Relaxed structures: Pnnm FeP2(101) on Fd-3m Si(100)

1 cell of FeP2(101) on 2 of Si(100), with [010] along [001]; the film is strained by −3.3% and −3.4% in the plane and +1.2% along its normal. The learned potential PET-MAD placed the film on the substrate, for up to three pairs of terminations. DFT then relaxed up to 6 Å on each side of the interface, with the rest of the substrate held and the rest of the film rigid, and the same atoms of each slab alone.

The interface (20 Fe, 4 H, 40 P and 34 Si atoms), relaxed in r2SCAN+rVV10:
98
Lattice="3.8403 3.8403 0 -3.8403 3.8403 0 0 0 60.48" pbc="T T F"
H -1.917 5.5 6.711
H 1.923 5.5 6.711
H -1.926 3.691 7.861
H 1.915 3.691 7.861
Si -1.92 2.223 8.085
Si 1.92 2.223 8.085
Si -0.001 1.895 9.376
Si -0.001 5.736 9.376
Si 0 3.818 10.733
Si 0 7.658 10.733
Si -1.921 3.842 12.089
Si 1.92 3.842 12.089
Si -1.92 1.92 13.443
Si 1.92 1.92 13.443
Si 0 1.92 14.801
Si 0 5.76 14.801
Si 0 0 16.159
Si 0 3.84 16.159
Si -1.92 3.84 17.517
Si 1.92 3.84 17.517
Si -1.92 1.92 18.874
Si 1.92 1.92 18.874
Si 0 1.92 20.232
Si 0 5.76 20.232
Si 0 0 21.59
Si 0 3.84 21.59
Si -1.92 3.84 22.948
Si 1.92 3.84 22.948
Si -1.92 1.92 24.305
Si 1.92 1.92 24.305
Si 0.002 5.765 25.615
Si -0.006 1.928 25.714
Si -0.02 3.922 27.034
Si -0.002 7.616 27.026
Si -1.935 3.833 28.42
Si 1.913 3.853 28.367
Si -1.29 1.902 29.675
Si 1.193 1.962 29.668
P 1.029 3.576 31.585
P -0.009 6.34 31.616
Fe -1.916 5.546 31.944
Fe 1.877 5.481 31.89
P -1.09 3.597 32.125
P -0.018 0.779 32.192
P 1.913 2.666 33.891
P 0.895 5.482 33.893
Fe -1.016 4.564 34.276
Fe 2.831 4.583 34.271
P -0.107 2.656 34.698
P -2.932 3.668 34.701
P -1.031 5.597 36.246
P 1.804 4.591 36.254
Fe -0.117 3.678 36.677
Fe -0.117 7.519 36.677
P 0.798 1.753 37.097
P -2.033 2.766 37.096
P 2.695 3.696 38.657
P -0.138 4.708 38.657
Fe 0.778 2.784 39.079
Fe 0.778 6.624 39.079
P -1.139 1.872 39.499
P -2.148 4.698 39.499
P 0.757 3.813 41.059
P -0.25 6.641 41.059
Fe 1.673 1.889 41.481
Fe 1.673 5.729 41.481
P -0.244 0.977 41.901
P -1.253 3.803 41.901
P 1.652 2.918 43.461
P 0.645 5.747 43.461
Fe -1.273 4.834 43.883
Fe 2.568 4.835 43.883
P -0.358 2.909 44.303
P -3.189 3.922 44.303
P 1.539 4.852 45.864
P -1.294 5.864 45.863
Fe -0.378 3.939 46.285
Fe 3.462 3.94 46.285
P 0.536 2.014 46.705
P -2.294 3.027 46.705
P 2.434 3.957 48.266
P -0.399 4.969 48.265
Fe 0.517 3.045 48.687
Fe 0.517 6.885 48.688
P -1.4 2.133 49.107
P -2.409 4.959 49.107
P 0.532 4.055 50.665
P -0.492 6.871 50.664
Fe 1.43 2.142 51.054
Fe 1.419 5.977 51.054
P -0.484 1.212 51.497
P -1.486 4.047 51.501
P 1.499 3.108 53.231
P 0.458 5.908 53.232
Fe -1.484 4.989 53.401
Fe 2.419 5.052 53.398
P -0.598 3.12 53.797
P -3.392 4.169 53.797

The strained slab of Pnnm FeP2(101) alone (20 Fe and 40 P atoms), relaxed in r2SCAN+rVV10:
60
Lattice="3.8403 3.8403 0 -3.8403 3.8403 0 0 0 35.84" pbc="T T F"
P 1.006 3.613 6.769
P -0.05 6.397 6.766
Fe 1.826 5.523 7.177
Fe -1.96 5.577 7.178
P -0.06 0.799 7.445
P -1.078 3.623 7.446
P 1.877 2.698 9.104
P 0.864 5.525 9.103
Fe -1.05 4.599 9.519
Fe 2.803 4.612 9.52
P -0.135 2.686 9.946
P -2.965 3.697 9.946
P 1.768 4.628 11.49
P -1.066 5.633 11.489
Fe -0.151 3.712 11.918
Fe 3.689 3.713 11.918
P 0.763 1.787 12.338
P -2.068 2.8 12.338
P 2.66 3.73 13.899
P -0.173 4.742 13.898
Fe 0.743 2.818 14.32
Fe 0.743 6.658 14.32
P -1.173 1.906 14.74
P -2.183 4.732 14.74
P 0.722 3.847 16.3
P -0.285 6.676 16.301
Fe 1.638 1.923 16.722
Fe 1.638 5.763 16.723
P -0.278 1.011 17.142
P -1.288 3.838 17.142
P 1.617 2.953 18.702
P 0.61 5.781 18.703
Fe -1.307 4.868 19.124
Fe 2.533 4.869 19.125
P -0.393 2.943 19.544
P -3.224 3.956 19.544
P 1.505 4.886 21.105
P -1.329 5.898 21.104
Fe -0.413 3.974 21.526
Fe 3.428 3.974 21.527
P 0.502 2.048 21.947
P -2.329 3.062 21.946
P 2.399 3.991 23.507
P -0.434 5.003 23.506
Fe 0.482 3.079 23.928
Fe 0.482 6.919 23.929
P -1.434 2.167 24.348
P -2.444 4.994 24.349
P 0.498 4.089 25.906
P -0.527 6.905 25.905
Fe 1.395 2.176 26.295
Fe 1.385 6.011 26.296
P -0.519 1.246 26.738
P -1.521 4.081 26.742
P 1.465 3.142 28.473
P 0.424 5.942 28.473
Fe -1.518 5.024 28.643
Fe 2.384 5.086 28.64
P -0.633 3.154 29.038
P -3.427 4.203 29.039
